Relaxed structures: BiScO3/Ba0.5Pb0.5Zr0.5Sn0.5O3 on Ba0.5Pb0.5Zr0.5Sn0.5O3(001)

Each layer is strained to the substrate's lattice, and an alloy is one ordered cell. In a superlattice, the layers' middles were held while the interfaces relaxed.

Bulk BiScO3, strained in its (001) plane, started from a⁻a⁻c⁺ tilts (BiScO3), relaxed in r2SCAN:
{"group": "Pnma", "cell": {"a": 5.848, "b": 7.873, "c": 5.848}, "sites": [["Bi", "4c", 0.0327, 0.75, 0.4952], ["O", "4c", 0.0329, 0.25, 0.1188], ["O", "8d", 0.191, 0.0555, 0.6854], ["Sc", "4a", 0, 0, 0]]}

Bulk BiScO3, strained in its (001) plane, started from a⁻a⁻c⁻ tilts (BiScO3), relaxed in r2SCAN:
{"group": "C2/c", "cell": {"a": 9.774, "b": 5.848, "c": 5.848, "beta": 126.1}, "sites": [["Bi", "4e", 0, 0.2301, 0.75], ["O", "4e", 0, 0.1584, 0.25], ["O", "8f", 0.2157, 0.4327, 0.1517], ["Sc", "4d", 0.25, 0.25, 0.5]]}

A superlattice of the two layers (5 Ba, 13 Bi, 72 O, 6 Pb, 13 Sc, 5 Sn and 6 Zr atoms), relaxed in r2SCAN:
120
Lattice="5.848 0 0 0 5.848 0 0.0036 -0.0187 48.4681" pbc="T T T"
Zr 5.82 0.094 0.066
O 4.785 4.063 0.127
O 4.249 1.28 0.245
Ba 2.893 0.009 2.129
O 2.985 3.046 2.09
O 0.149 5.674 2.108
Pb 5.479 3.028 2.168
O 4.415 1.458 4.051
O 4.42 4.374 4.125
O 1.504 1.391 4.187
Zr 2.828 2.918 4.167
Sn 0.002 5.838 4.178
O 1.479 4.414 4.352
O 5.726 0.201 6.233
Pb 5.611 2.746 6.258
O 3.175 2.822 6.262
Ba 2.9 5.818 6.261
O 1.412 4.31 8.183
O 1.544 1.392 8.315
Sn 2.925 2.917 8.32
O 4.306 4.442 8.324
Zr 0.001 5.841 8.32
O 4.438 1.524 8.456
Ba 2.96 0.026 10.394
O 2.704 3.018 10.385
Pb 0.182 3.099 10.405
O 0.107 5.62 10.417
O 4.499 1.544 12.342
O 1.564 1.335 12.481
Zr 2.926 2.914 12.48
O 4.288 4.493 12.478
Sn 0.002 5.838 12.48
O 1.353 4.283 12.617
O 5.745 0.208 14.543
Pb 5.67 2.729 14.555
O 3.148 2.809 14.574
Ba 2.891 5.801 14.565
O 1.511 1.413 16.541
O 1.454 4.357 16.463
Sn 2.889 2.908 16.637
Zr 0.017 5.775 16.633
O 4.297 4.442 16.691
O 4.451 1.55 16.803
O 0.203 0.118 18.722
Pb 5.749 2.622 18.683
O 2.707 2.902 18.692
Ba 2.918 5.839 18.711
O 4.453 1.492 20.486
O 4.376 4.392 20.555
Zr 2.934 2.981 20.749
Sn 5.827 5.793 20.793
O 1.452 4.387 20.978
O 1.439 1.432 21.052
Pb 0.055 2.73 22.693
O 5.373 0.086 22.803
O 3.323 2.657 22.814
Bi 2.962 0.394 23.084
O 1.348 1.577 24.394
O 1.936 4.742 24.619
Sc 2.933 2.909 24.838
Sc 0.031 5.742 24.804
O 4.021 1.019 25.021
O 4.725 3.996 25.306
Bi 2.789 5.477 26.685
O 0.64 0.092 26.8
O 2.317 3.206 26.841
Bi 5.737 2.73 26.916
O 4.241 1.297 28.259
O 4.831 4.04 28.399
Sc 5.841 0.038 28.774
Sc 2.964 2.89 28.808
O 1.168 1.796 29.209
O 1.898 4.744 29.214
Bi 0.026 3.124 30.74
O 5.163 5.624 30.749
Bi 2.876 0.15 30.773
O 3.643 2.751 30.773
O 1.088 1.788 32.284
O 1.843 4.712 32.284
Sc 2.928 2.905 32.721
Sc 0.004 5.829 32.721
O 4.012 1.099 33.159
O 4.767 4.023 33.159
O 0.698 0.174 34.69
Bi 5.824 2.714 34.69
O 2.233 3.098 34.69
Bi 2.955 5.638 34.69
O 4.012 1.099 36.221
O 4.767 4.023 36.221
Sc 2.928 2.905 36.658
Sc 0.004 5.829 36.658
O 1.088 1.788 37.095
O 1.843 4.712 37.095
Bi 2.9 0.172 38.626
O 3.622 2.713 38.626
Bi 0.031 3.096 38.626
O 5.157 5.637 38.626
O 1.091 1.782 40.135
O 1.839 4.704 40.141
Sc 0.01 -0.011 40.582
Sc 2.906 2.899 40.593
O 4.011 1.095 41.019
O 4.758 4.025 41.049
O 0.738 0.162 42.519
Bi 5.78 2.729 42.548
O 2.234 3.094 42.551
Bi 2.969 5.641 42.58
O 4.147 1.134 44.037
O 4.848 3.985 44.149
Sc 0.059 -0.004 44.476
Sc 2.903 2.87 44.523
O 1.858 4.676 44.909
O 1.372 1.549 45.047
Bi 2.668 0.207 46.47
O 3.547 2.833 46.467
O 5.401 5.527 46.472
Bi 5.655 3.317 46.581
O 1.397 1.538 48.148
O 1.766 4.643 48.092
Sc 2.932 2.936 48.463
